Relaxed structures: Im-3m Cr(100) on R3m GeTe(11-20)

6 cells of Cr(100) on 2 of GeTe(11-20), with [010] along [2-201]; the film is strained by +2.8% and −3.5% in the plane and +0.4% along its normal. The learned potential PET-MAD placed the film on the substrate, for up to three pairs of terminations. DFT then relaxed up to 6 Å on each side of the interface, with the rest of the substrate held and the rest of the film rigid, and the same atoms of each slab alone.

The interface (Cr48Ge22Te22), relaxed in r2SCAN+rVV10:
92
Lattice="0.281 6.0019 0 -8.639 0 0 0 0 48" pbc="T T F"
Te -4.534 2.761 7.294
Te -0.215 2.761 7.294
Ge -4.619 0.068 7.563
Ge -0.3 0.068 7.563
Ge -6.559 2.937 9.174
Ge -2.24 2.937 9.174
Te -6.555 5.783 9.367
Te -2.236 5.783 9.367
Ge -4.406 0.078 11.64
Ge -0.087 0.078 11.64
Te -4.497 2.795 11.561
Te -0.178 2.795 11.561
Ge -6.358 2.988 13.624
Ge -2.038 2.988 13.624
Te -6.506 5.795 13.624
Te -2.186 5.795 13.624
Te -4.487 2.794 15.712
Te -0.167 2.794 15.712
Ge -4.057 5.989 15.712
Ge 0.262 5.989 15.712
Ge -6.358 2.988 17.801
Ge -2.038 2.988 17.801
Te -6.506 5.795 17.801
Te -2.186 5.795 17.801
Te -4.487 2.794 19.889
Te -0.167 2.794 19.889
Ge -4.057 5.989 19.889
Ge 0.262 5.989 19.889
Ge -6.358 2.988 21.977
Ge -2.038 2.988 21.977
Te -6.506 5.795 21.977
Te -2.186 5.795 21.977
Te -4.473 2.792 24.041
Ge -4.414 0.001 24.065
Te -0.158 2.775 24.108
Ge 0.134 5.944 24.198
Ge -6.441 3.006 26.1
Ge -2.117 3.045 26.082
Te -2.142 5.809 26.122
Te -6.569 5.768 26.183
Te -0.142 2.881 28.048
Te -4.662 2.882 28.454
Ge -7.279 5.86 28.946
Ge -1.651 5.912 28.944
Cr -0.218 4.323 30.247
Cr -6.119 1.419 30.32
Cr -0.393 1.454 30.251
Cr -3.131 4.356 30.311
Cr -3.285 1.433 30.355
Cr -5.965 4.321 30.37
Cr -7.509 2.886 31.818
Cr -1.752 2.888 31.81
Cr -7.382 5.893 31.781
Cr -4.494 5.886 31.802
Cr -1.603 5.886 31.778
Cr -4.632 2.886 31.869
Cr -6.149 1.378 33.299
Cr -3.262 1.379 33.302
Cr -0.387 1.381 33.276
Cr -6.008 4.392 33.306
Cr -3.12 4.392 33.296
Cr -0.244 4.389 33.275
Cr -7.519 2.884 34.777
Cr -4.637 2.884 34.786
Cr -1.757 2.885 34.776
Cr -7.378 5.885 34.77
Cr -4.497 5.885 34.78
Cr -1.616 5.885 34.769
Cr -6.152 1.383 36.255
Cr -3.272 1.383 36.255
Cr -0.392 1.383 36.255
Cr -6.011 4.384 36.255
Cr -3.131 4.384 36.255
Cr -0.252 4.384 36.255
Cr -7.521 2.884 37.736
Cr -4.642 2.884 37.736
Cr -1.762 2.884 37.736
Cr -7.381 5.885 37.736
Cr -4.501 5.885 37.736
Cr -1.621 5.885 37.736
Cr -6.152 1.383 39.217
Cr -3.272 1.383 39.217
Cr -0.392 1.383 39.217
Cr -6.011 4.384 39.217
Cr -3.131 4.384 39.217
Cr -0.252 4.384 39.217
Cr -7.521 2.884 40.698
Cr -4.642 2.884 40.698
Cr -1.762 2.884 40.698
Cr -7.381 5.885 40.698
Cr -4.501 5.885 40.698
Cr -1.621 5.885 40.698

The strained slab of Im-3m Cr(100) alone (Cr48), relaxed in r2SCAN+rVV10:
48
Lattice="0.281 6.0019 0 -8.639 0 0 0 0 24" pbc="T T F"
Cr -6.829 1.389 6.816
Cr -3.95 1.389 6.816
Cr -1.07 1.389 6.816
Cr -6.689 4.391 6.816
Cr -3.809 4.391 6.816
Cr -0.929 4.391 6.816
Cr -8.199 2.89 8.285
Cr -5.319 2.89 8.285
Cr -2.44 2.89 8.285
Cr -8.058 5.891 8.285
Cr -5.179 5.891 8.285
Cr -2.299 5.891 8.285
Cr -6.829 1.389 9.782
Cr -3.95 1.389 9.782
Cr -1.07 1.389 9.782
Cr -6.689 4.391 9.782
Cr -3.809 4.391 9.782
Cr -0.929 4.391 9.782
Cr -8.199 2.89 11.262
Cr -5.319 2.89 11.262
Cr -2.44 2.89 11.262
Cr -8.058 5.891 11.262
Cr -5.179 5.891 11.262
Cr -2.299 5.891 11.262
Cr -6.829 1.389 12.74
Cr -3.95 1.389 12.74
Cr -1.07 1.389 12.74
Cr -6.689 4.391 12.74
Cr -3.809 4.391 12.74
Cr -0.929 4.391 12.74
Cr -8.199 2.89 14.221
Cr -5.319 2.89 14.221
Cr -2.44 2.89 14.221
Cr -8.058 5.891 14.221
Cr -5.179 5.891 14.221
Cr -2.299 5.891 14.221
Cr -6.829 1.389 15.702
Cr -3.95 1.389 15.702
Cr -1.07 1.389 15.702
Cr -6.689 4.391 15.702
Cr -3.809 4.391 15.702
Cr -0.929 4.391 15.702
Cr -8.199 2.89 17.182
Cr -5.319 2.89 17.182
Cr -2.44 2.89 17.182
Cr -8.058 5.891 17.182
Cr -5.179 5.891 17.182
Cr -2.299 5.891 17.182
